Relaxed structures from a DFT study of a 4-layer stack of WSi2N4 in AbBcBbA BcCaCcB CaAbAaC AbBcBbA stacking; sites lettered from the bottom, anions in capitals

They can include metastable forms, forms that only their symmetry keeps from distorting, and reference structures, such as a clean host or a free molecule. Many lattices were held, and may come from another functional.

A free-standing sheet (16 N, 8 Si and 4 W atoms), relaxed in r2SCAN+rVV10:
28
Lattice="2.5073 -1.4476 0 2.5073 1.4476 0 0 0 52" pbc="T T F"
N 0 0 7.593
Si 1.672 0 8.084
N 1.672 0 9.818
W 3.343 0 11.074
N 1.672 0 12.329
Si 1.672 0 14.063
N 0 0 14.552
N 1.672 0 17.547
Si 3.343 0 18.037
N 3.343 0 19.771
W 0 0 21.026
N 3.343 0 22.281
Si 3.343 0 24.015
N 1.672 0 24.504
N 3.343 0 27.496
Si 0 0 27.985
N 0 0 29.719
W 1.672 0 30.974
N 0 0 32.229
Si 0 0 33.963
N 3.343 0 34.452
N 0 0 37.447
Si 1.672 0 37.937
N 1.672 0 39.671
W 3.343 0 40.926
N 1.672 0 42.182
Si 1.672 0 43.916
N 0 0 44.407

A free-standing sheet (16 N, 8 Si and 4 W atoms), relaxed in rev-vdW-DF2:
28
Lattice="2.5192 -1.4544 0 2.5192 1.4544 0 0 0 52" pbc="T T F"
N 0 0 7.516
Si 1.679 0 8.014
N 1.679 0 9.759
W 3.359 0 11.015
N 1.679 0 12.271
Si 1.679 0 14.015
N 0 0 14.511
N 1.679 0 17.508
Si 3.359 0 18.005
N 3.359 0 19.749
W 0 0 21.005
N 3.359 0 22.261
Si 3.359 0 24.005
N 1.679 0 24.502
N 3.359 0 27.498
Si 0 0 27.995
N 0 0 29.739
W 1.679 0 30.995
N 0 0 32.251
Si 0 0 33.995
N 3.359 0 34.492
N 0 0 37.488
Si 1.679 0 37.985
N 1.679 0 39.729
W 3.359 0 40.985
N 1.679 0 42.241
Si 1.679 0 43.986
N 0 0 44.484

A free-standing sheet (16 N, 8 Si and 4 W atoms), relaxed in optB86b-vdW:
28
Lattice="2.5187 -1.4542 0 2.5187 1.4542 0 0 0 52" pbc="T T F"
N 0 0 7.515
Si 1.679 0 8.016
N 1.679 0 9.761
W 3.358 0 11.017
N 1.679 0 12.273
Si 1.679 0 14.018
N 0 0 14.517
N 1.679 0 17.505
Si 3.358 0 18.005
N 3.358 0 19.749
W 0 0 21.005
N 3.358 0 22.262
Si 3.358 0 24.006
N 1.679 0 24.505
N 3.358 0 27.494
Si 0 0 27.994
N 0 0 29.739
W 1.679 0 30.995
N 0 0 32.251
Si 0 0 33.996
N 3.358 0 34.495
N 0 0 37.483
Si 1.679 0 37.983
N 1.679 0 39.727
W 3.358 0 40.983
N 1.679 0 42.24
Si 1.679 0 43.985
N 0 0 44.485

A free-standing sheet (16 N, 8 Si and 4 W atoms), relaxed in LDA:
28
Lattice="2.4984 -1.4425 0 2.4984 1.4425 0 0 0 52" pbc="T T F"
N 0 0 7.646
Si 1.666 0 8.137
N 1.666 0 9.869
W 3.331 0 11.111
N 1.666 0 12.353
Si 1.666 0 14.085
N 0 0 14.574
N 1.666 0 17.573
Si 3.331 0 18.064
N 3.331 0 19.796
W 0 0 21.038
N 3.331 0 22.28
Si 3.331 0 24.012
N 1.666 0 24.501
N 3.331 0 27.498
Si 0 0 27.989
N 0 0 29.721
W 1.666 0 30.962
N 0 0 32.204
Si 0 0 33.937
N 3.331 0 34.425
N 0 0 37.425
Si 1.666 0 37.915
N 1.666 0 39.647
W 3.331 0 40.889
N 1.666 0 42.131
Si 1.666 0 43.863
N 0 0 44.354
